Relaxed surfaces of Y3PdGe3 (C2/m)

Miller indices refer to the conventional cell with roughly a = 10.7 Å, b = 4.3 Å, c = 13.9 Å, beta = 109.8°. A slab's termination, or an adsorbate's site, needn't be the most stable one. Unless it was free, the lattice is the bulk crystal's, which may come from another functional.

A (20-1) slab with H added as an adsorbate (24 Ge, 1 H, 8 Pd and 24 Y atoms), relaxed in RPBE with the first 30 atoms held:
57
Lattice="8.6779 0 0 2.1695 13.2464 0 0 0 24.1654" pbc="T T F"
Ge 4.339 6.107 6.644
Ge 8.678 6.107 6.644
Y 4.339 3.046 6.739
Y 8.678 3.046 6.739
Y 2.169 8.048 6.737
Y 6.508 8.048 6.737
Y 2.169 12.147 6.729
Y 6.508 12.147 6.729
Ge 2.169 0.918 7.135
Ge 6.508 0.918 7.135
Ge 4.339 10.157 7.248
Ge 8.678 10.157 7.248
Pd 2.169 4.951 7.298
Pd 6.508 4.951 7.298
Pd 4.339 7.974 8.775
Pd 8.678 7.974 8.775
Ge 2.169 2.932 8.939
Ge 6.508 2.932 8.939
Ge 4.339 12.169 9.054
Ge 8.678 12.169 9.054
Y 4.339 0.904 9.626
Y 8.678 0.904 9.626
Y 4.339 4.992 9.65
Y 8.678 4.992 9.65
Y 2.169 10.22 9.637
Y 6.508 10.22 9.637
Ge 2.169 7.347 9.931
Ge 6.508 7.347 9.931
Y 4.339 8.003 12.016
Y 8.678 8.003 12.016
Ge 6.506 5.65 11.743
Ge 2.166 5.68 11.775
Y 2.17 2.791 12.031
Y 6.51 2.764 11.977
Y 8.677 12.07 12.041
Y 4.34 12.101 12.076
Ge 4.346 0.817 12.611
Ge 8.671 0.815 12.61
Ge 2.172 10.057 12.748
Ge 6.505 10.06 12.751
Pd 4.33 5.039 12.898
Pd 8.682 5.034 12.896
Ge 4.399 2.834 14.302
Ge 8.618 2.833 14.303
Pd 2.169 7.981 14.354
Pd 6.507 8.014 14.385
Ge 2.188 12.082 14.561
Ge 6.493 12.081 14.558
Y 6.508 0.847 14.917
Y 6.509 4.925 14.926
Y 4.335 9.923 14.945
Y 8.684 9.927 14.94
Ge 4.315 6.827 15.025
Ge 8.7 6.83 15.023
Y 2.17 1.062 15.099
Y 2.168 4.731 15.123
H 2.169 2.856 16.389

A (20-1) slab with H added as an adsorbate (24 Ge, 1 H, 8 Pd and 24 Y atoms), relaxed in RPBE with the first 30 atoms held:
57
Lattice="8.6779 0 0 2.1695 13.2464 0 0 0 24.1654" pbc="T T F"
Ge 4.339 6.107 6.644
Ge 8.678 6.107 6.644
Y 4.339 3.046 6.739
Y 8.678 3.046 6.739
Y 2.169 8.048 6.737
Y 6.508 8.048 6.737
Y 2.169 12.147 6.729
Y 6.508 12.147 6.729
Ge 2.169 0.918 7.135
Ge 6.508 0.918 7.135
Ge 4.339 10.157 7.248
Ge 8.678 10.157 7.248
Pd 2.169 4.951 7.298
Pd 6.508 4.951 7.298
Pd 4.339 7.974 8.775
Pd 8.678 7.974 8.775
Ge 2.169 2.932 8.939
Ge 6.508 2.932 8.939
Ge 4.339 12.169 9.054
Ge 8.678 12.169 9.054
Y 4.339 0.904 9.626
Y 8.678 0.904 9.626
Y 4.339 4.992 9.65
Y 8.678 4.992 9.65
Y 2.169 10.22 9.637
Y 6.508 10.22 9.637
Ge 2.169 7.347 9.931
Ge 6.508 7.347 9.931
Y 4.339 8.003 12.016
Y 8.678 8.003 12.016
Ge 2.168 5.636 11.722
Ge 6.507 5.637 11.723
Y 2.169 2.775 12.026
Y 6.508 2.776 12.025
Y 4.339 12.083 12.042
Y 8.678 12.091 12.04
Ge 4.337 0.824 12.603
Ge 8.678 0.819 12.598
Ge 2.165 10.052 12.734
Ge 6.511 10.054 12.733
Pd 4.338 5.033 12.91
Pd 8.678 5.053 12.933
Ge 4.341 2.837 14.417
Ge 8.677 2.837 14.394
Pd 2.175 8.04 14.394
Pd 6.503 8.038 14.389
Ge 2.173 12.076 14.549
Ge 6.506 12.078 14.547
Y 2.169 0.846 14.933
Y 6.509 0.846 14.935
Ge 8.678 6.936 14.934
Y 4.339 9.94 14.927
Y 8.677 9.999 14.928
Y 2.171 4.923 14.957
Y 6.507 4.924 14.957
Ge 4.339 6.864 15.049
H 8.675 5.71 16.131

A (20-1) slab with H added as an adsorbate (24 Ge, 1 H, 8 Pd and 24 Y atoms), relaxed in RPBE with the first 30 atoms held:
57
Lattice="8.6779 0 0 2.1695 13.2464 0 0 0 24.1654" pbc="T T F"
Ge 4.339 6.107 6.644
Ge 8.678 6.107 6.644
Y 4.339 3.046 6.739
Y 8.678 3.046 6.739
Y 2.169 8.048 6.737
Y 6.508 8.048 6.737
Y 2.169 12.147 6.729
Y 6.508 12.147 6.729
Ge 2.169 0.918 7.135
Ge 6.508 0.918 7.135
Ge 4.339 10.157 7.248
Ge 8.678 10.157 7.248
Pd 2.169 4.951 7.298
Pd 6.508 4.951 7.298
Pd 4.339 7.974 8.775
Pd 8.678 7.974 8.775
Ge 2.169 2.932 8.939
Ge 6.508 2.932 8.939
Ge 4.339 12.169 9.054
Ge 8.678 12.169 9.054
Y 4.339 0.904 9.626
Y 8.678 0.904 9.626
Y 4.339 4.992 9.65
Y 8.678 4.992 9.65
Y 2.169 10.22 9.637
Y 6.508 10.22 9.637
Ge 2.169 7.347 9.931
Ge 6.508 7.347 9.931
Y 4.339 8.003 12.016
Y 8.678 8.003 12.016
Ge 2.166 5.642 11.733
Ge 6.507 5.653 11.742
Y 6.508 2.792 12.031
Y 4.339 12.098 12.024
Y 8.679 12.107 11.988
Y 2.171 2.774 12.064
Ge 4.343 0.835 12.622
Ge 8.674 0.837 12.626
Ge 2.166 10.05 12.702
Ge 6.509 10.05 12.701
Pd 4.334 5.028 12.912
Pd 8.678 5.008 12.901
Ge 4.329 2.819 14.448
Pd 2.174 8.096 14.41
Pd 6.501 8.093 14.404
Ge 2.096 12.079 14.377
Ge 6.584 12.079 14.377
Ge 8.69 2.82 14.453
Y 6.509 0.857 14.929
Y 2.178 4.972 14.936
Y 6.5 4.965 14.928
Y 8.677 9.968 14.902
Ge 8.676 6.903 15.009
Ge 4.338 6.95 15.049
Y 4.34 10.186 15.041
Y 2.169 0.637 15.072
H 4.338 12.039 16.35

A (20-1) slab with OH added as an adsorbate (24 Ge, 1 H, 1 O, 8 Pd and 24 Y atoms), relaxed in RPBE with the first 30 atoms held:
58
Lattice="8.6779 0 0 2.1695 13.2464 0 0 0 24.1654" pbc="T T F"
Ge 4.339 6.107 6.644
Ge 8.678 6.107 6.644
Y 4.339 3.046 6.739
Y 8.678 3.046 6.739
Y 2.169 8.048 6.737
Y 6.508 8.048 6.737
Y 2.169 12.147 6.729
Y 6.508 12.147 6.729
Ge 2.169 0.918 7.135
Ge 6.508 0.918 7.135
Ge 4.339 10.157 7.248
Ge 8.678 10.157 7.248
Pd 2.169 4.951 7.298
Pd 6.508 4.951 7.298
Pd 4.339 7.974 8.775
Pd 8.678 7.974 8.775
Ge 2.169 2.932 8.939
Ge 6.508 2.932 8.939
Ge 4.339 12.169 9.054
Ge 8.678 12.169 9.054
Y 4.339 0.904 9.626
Y 8.678 0.904 9.626
Y 4.339 4.992 9.65
Y 8.678 4.992 9.65
Y 2.169 10.22 9.637
Y 6.508 10.22 9.637
Ge 2.169 7.347 9.931
Ge 6.508 7.347 9.931
Y 4.339 8.003 12.016
Y 8.678 8.003 12.016
Ge 2.169 5.65 11.745
Ge 6.506 5.672 11.765
Y 2.165 2.759 11.973
Y 6.505 2.786 12.037
Y 4.336 12.066 12.044
Y 8.677 12.094 12.078
Ge 4.327 0.804 12.601
Ge 8.681 0.807 12.611
Ge 2.165 10.056 12.758
Ge 6.512 10.052 12.752
Pd 4.35 5.047 12.901
Pd 8.666 5.048 12.896
Ge 4.254 2.833 14.269
Ge 8.749 2.838 14.28
Pd 2.177 8.008 14.392
Pd 6.511 7.97 14.352
Ge 2.148 12.081 14.566
Ge 6.536 12.088 14.568
Y 2.168 0.845 14.918
Y 2.17 4.919 14.931
Y 4.35 9.924 14.942
Y 8.673 9.917 14.95
Ge 4.373 6.813 15.033
Ge 8.657 6.82 15.025
Y 6.511 1.097 15.164
Y 6.528 4.7 15.197
O 6.459 2.845 16.683
H 5.613 2.864 17.163

A (20-1) slab with OH added as an adsorbate (24 Ge, 1 H, 1 O, 8 Pd and 24 Y atoms), relaxed in RPBE with the first 30 atoms held:
58
Lattice="8.6779 0 0 2.1695 13.2464 0 0 0 24.1654" pbc="T T F"
Ge 4.339 6.107 6.644
Ge 8.678 6.107 6.644
Y 4.339 3.046 6.739
Y 8.678 3.046 6.739
Y 2.169 8.048 6.737
Y 6.508 8.048 6.737
Y 2.169 12.147 6.729
Y 6.508 12.147 6.729
Ge 2.169 0.918 7.135
Ge 6.508 0.918 7.135
Ge 4.339 10.157 7.248
Ge 8.678 10.157 7.248
Pd 2.169 4.951 7.298
Pd 6.508 4.951 7.298
Pd 4.339 7.974 8.775
Pd 8.678 7.974 8.775
Ge 2.169 2.932 8.939
Ge 6.508 2.932 8.939
Ge 4.339 12.169 9.054
Ge 8.678 12.169 9.054
Y 4.339 0.904 9.626
Y 8.678 0.904 9.626
Y 4.339 4.992 9.65
Y 8.678 4.992 9.65
Y 2.169 10.22 9.637
Y 6.508 10.22 9.637
Ge 2.169 7.347 9.931
Ge 6.508 7.347 9.931
Y 4.339 8.003 12.016
Y 8.678 8.003 12.016
Ge 2.166 5.648 11.732
Ge 6.506 5.653 11.735
Y 6.509 2.777 12.018
Y 4.339 12.105 12.049
Y 8.678 12.1 12.024
Y 2.171 2.778 12.052
Ge 4.344 0.827 12.653
Ge 8.673 0.828 12.652
Ge 2.165 10.069 12.716
Ge 6.511 10.069 12.714
Pd 4.336 5.025 12.886
Pd 8.676 5.016 12.882
Ge 4.356 2.849 14.397
Ge 8.662 2.847 14.401
Pd 2.172 8.051 14.371
Pd 6.503 8.051 14.369
Ge 2.156 12.062 14.486
Ge 6.522 12.06 14.486
Y 6.507 0.858 14.949
Y 6.51 4.948 14.925
Y 2.167 4.951 14.932
Y 4.339 9.957 14.931
Y 8.678 9.953 14.924
Ge 4.337 6.884 15.023
Ge 8.677 6.888 15.011
Y 2.17 0.858 15.265
O 2.169 0.793 17.301
H 2.159 0.84 18.262

A (20-1) slab (24 Ge, 8 Pd and 24 Y atoms), relaxed in RPBE with the first 30 atoms held:
56
Lattice="8.6779 0 0 2.1695 13.2464 0 0 0 24.1654" pbc="T T F"
Ge 4.339 6.107 6.644
Ge 8.678 6.107 6.644
Y 4.339 3.046 6.739
Y 8.678 3.046 6.739
Y 2.169 8.048 6.737
Y 6.508 8.048 6.737
Y 2.169 12.147 6.729
Y 6.508 12.147 6.729
Ge 2.169 0.918 7.135
Ge 6.508 0.918 7.135
Ge 4.339 10.157 7.248
Ge 8.678 10.157 7.248
Pd 2.169 4.951 7.298
Pd 6.508 4.951 7.298
Pd 4.339 7.974 8.775
Pd 8.678 7.974 8.775
Ge 2.169 2.932 8.939
Ge 6.508 2.932 8.939
Ge 4.339 12.169 9.054
Ge 8.678 12.169 9.054
Y 4.339 0.904 9.626
Y 8.678 0.904 9.626
Y 4.339 4.992 9.65
Y 8.678 4.992 9.65
Y 2.169 10.22 9.637
Y 6.508 10.22 9.637
Ge 2.169 7.347 9.931
Ge 6.508 7.347 9.931
Y 4.339 8.003 12.016
Y 8.678 8.003 12.016
Ge 6.505 5.645 11.735
Ge 2.166 5.653 11.744
Y 2.17 2.774 12.026
Y 6.508 2.771 12.027
Y 4.34 12.091 12.041
Y 8.677 12.089 12.04
Ge 4.338 0.824 12.61
Ge 8.678 0.822 12.612
Ge 2.169 10.063 12.73
Ge 6.507 10.057 12.729
Pd 4.338 5.018 12.893
Pd 8.671 5.019 12.895
Ge 4.339 2.836 14.422
Ge 8.677 2.835 14.421
Pd 2.167 8.034 14.359
Pd 6.503 8.037 14.374
Ge 2.17 12.073 14.541
Ge 6.508 12.072 14.545
Y 2.17 0.846 14.939
Y 6.507 0.846 14.939
Y 2.167 4.945 14.926
Y 6.506 4.943 14.926
Y 4.34 9.947 14.927
Y 8.675 9.947 14.927
Ge 4.334 6.882 15.024
Ge 8.676 6.884 15.024

A (20-1) slab with O added as an adsorbate (24 Ge, 1 O, 8 Pd and 24 Y atoms), relaxed in r2SCAN with the first 28 atoms held:
57
Lattice="8.5748 0 0 2.1437 13.1045 0 0 0 24.0211" pbc="T T F"
Ge 4.287 6.032 6.643
Ge 8.575 6.032 6.643
Y 4.287 3.019 6.692
Y 8.575 3.019 6.692
Y 2.144 7.949 6.706
Y 6.431 7.949 6.706
Y 2.144 12.01 6.697
Y 6.431 12.01 6.697
Ge 2.144 0.907 7.132
Ge 6.431 0.907 7.132
Ge 4.287 10.042 7.248
Ge 8.575 10.042 7.248
Pd 2.144 4.88 7.267
Pd 6.431 4.88 7.267
Pd 4.287 7.876 8.729
Pd 8.575 7.876 8.729
Ge 2.144 2.893 8.872
Ge 6.431 2.893 8.872
Ge 4.287 12.03 9.008
Ge 8.575 12.03 9.008
Y 4.287 0.891 9.568
Y 8.575 0.891 9.568
Y 4.287 4.942 9.585
Y 8.575 4.942 9.585
Y 2.144 10.102 9.583
Y 6.431 10.102 9.583
Ge 2.144 7.27 9.881
Ge 6.431 7.27 9.881
Ge 6.427 5.586 11.643
Ge 2.143 5.679 11.732
Y 2.167 2.783 11.921
Y 6.411 2.752 11.916
Y 4.356 7.969 11.92
Y 8.507 7.964 11.918
Y 4.307 11.917 11.987
Y 8.557 11.922 11.986
Ge 4.282 0.802 12.524
Ge 8.581 0.822 12.478
Ge 2.142 9.917 12.594
Pd 4.291 4.977 12.797
Pd 8.568 4.951 12.774
Ge 6.431 9.947 12.771
Pd 2.147 7.647 13.917
Ge 2.145 12.091 14.222
Ge 4.289 2.802 14.264
Ge 8.576 2.788 14.251
Pd 6.433 7.977 14.339
Ge 6.433 11.871 14.438
Y 2.167 0.827 14.819
Y 6.408 0.824 14.819
Y 6.436 4.838 14.815
Ge 4.321 6.767 14.847
Ge 8.545 6.758 14.83
Y 2.143 4.821 14.86
Y 3.898 9.77 15.124
Y 8.964 9.763 15.122
O 2.142 9.942 16.175

A (20-1) slab with O added as an adsorbate (24 Ge, 1 O, 8 Pd and 24 Y atoms), relaxed in r2SCAN with the first 28 atoms held:
57
Lattice="8.5748 0 0 2.1437 13.1045 0 0 0 24.0211" pbc="T T F"
Ge 4.287 6.032 6.643
Ge 8.575 6.032 6.643
Y 4.287 3.019 6.692
Y 8.575 3.019 6.692
Y 2.144 7.949 6.706
Y 6.431 7.949 6.706
Y 2.144 12.01 6.697
Y 6.431 12.01 6.697
Ge 2.144 0.907 7.132
Ge 6.431 0.907 7.132
Ge 4.287 10.042 7.248
Ge 8.575 10.042 7.248
Pd 2.144 4.88 7.267
Pd 6.431 4.88 7.267
Pd 4.287 7.876 8.729
Pd 8.575 7.876 8.729
Ge 2.144 2.893 8.872
Ge 6.431 2.893 8.872
Ge 4.287 12.03 9.008
Ge 8.575 12.03 9.008
Y 4.287 0.891 9.568
Y 8.575 0.891 9.568
Y 4.287 4.942 9.585
Y 8.575 4.942 9.585
Y 2.144 10.102 9.583
Y 6.431 10.102 9.583
Ge 2.144 7.27 9.881
Ge 6.431 7.27 9.881
Ge 2.12 5.625 11.685
Ge 6.452 5.625 11.688
Y 4.29 7.94 11.879
Y 8.574 7.922 11.925
Y 4.282 11.961 11.949
Y 2.126 2.79 11.973
Y 6.449 2.787 11.972
Y 8.581 11.954 11.955
Ge 4.289 0.828 12.481
Ge 8.573 0.835 12.522
Ge 2.142 9.941 12.649
Ge 6.433 9.949 12.646
Pd 4.286 5.006 12.774
Pd 8.574 4.995 12.873
Ge 4.287 2.739 14.2
Pd 2.123 7.895 14.219
Pd 6.45 7.901 14.221
Ge 8.575 2.841 14.326
Ge 2.135 11.924 14.401
Ge 6.44 11.932 14.398
Y 2.133 0.826 14.818
Y 6.442 0.825 14.823
Ge 4.287 6.944 14.796
Y 8.573 9.781 14.823
Y 4.289 9.894 14.805
Ge 8.574 6.716 14.938
Y 2.322 4.869 15.052
Y 6.254 4.871 15.051
O 4.288 5.42 15.969

A (20-1) slab (24 Ge, 8 Pd and 24 Y atoms), relaxed in r2SCAN with the first 28 atoms held:
56
Lattice="8.5748 0 0 2.1437 13.1045 0 0 0 24.0211" pbc="T T F"
Ge 4.287 6.032 6.643
Ge 8.575 6.032 6.643
Y 4.287 3.019 6.692
Y 8.575 3.019 6.692
Y 2.144 7.949 6.706
Y 6.431 7.949 6.706
Y 2.144 12.01 6.697
Y 6.431 12.01 6.697
Ge 2.144 0.907 7.132
Ge 6.431 0.907 7.132
Ge 4.287 10.042 7.248
Ge 8.575 10.042 7.248
Pd 2.144 4.88 7.267
Pd 6.431 4.88 7.267
Pd 4.287 7.876 8.729
Pd 8.575 7.876 8.729
Ge 2.144 2.893 8.872
Ge 6.431 2.893 8.872
Ge 4.287 12.03 9.008
Ge 8.575 12.03 9.008
Y 4.287 0.891 9.568
Y 8.575 0.891 9.568
Y 4.287 4.942 9.585
Y 8.575 4.942 9.585
Y 2.144 10.102 9.583
Y 6.431 10.102 9.583
Ge 2.144 7.27 9.881
Ge 6.431 7.27 9.881
Ge 2.141 5.597 11.641
Ge 6.43 5.597 11.642
Y 2.145 2.765 11.937
Y 6.431 2.765 11.936
Y 4.288 7.927 11.934
Y 8.575 7.927 11.934
Y 4.287 11.973 11.955
Y 8.576 11.974 11.955
Ge 4.288 0.836 12.509
Ge 8.575 0.843 12.501
Ge 6.431 9.969 12.649
Ge 2.143 9.971 12.657
Pd 4.285 4.99 12.794
Pd 8.574 4.993 12.797
Ge 4.288 2.824 14.274
Ge 8.575 2.824 14.268
Pd 2.142 7.983 14.261
Pd 6.431 7.982 14.26
Ge 2.144 11.949 14.414
Ge 6.431 11.955 14.393
Y 2.142 0.857 14.822
Y 6.433 0.855 14.822
Y 2.145 4.917 14.809
Y 6.43 4.919 14.808
Y 4.288 9.851 14.831
Y 8.574 9.852 14.832
Ge 4.285 6.833 14.88
Ge 8.575 6.832 14.881
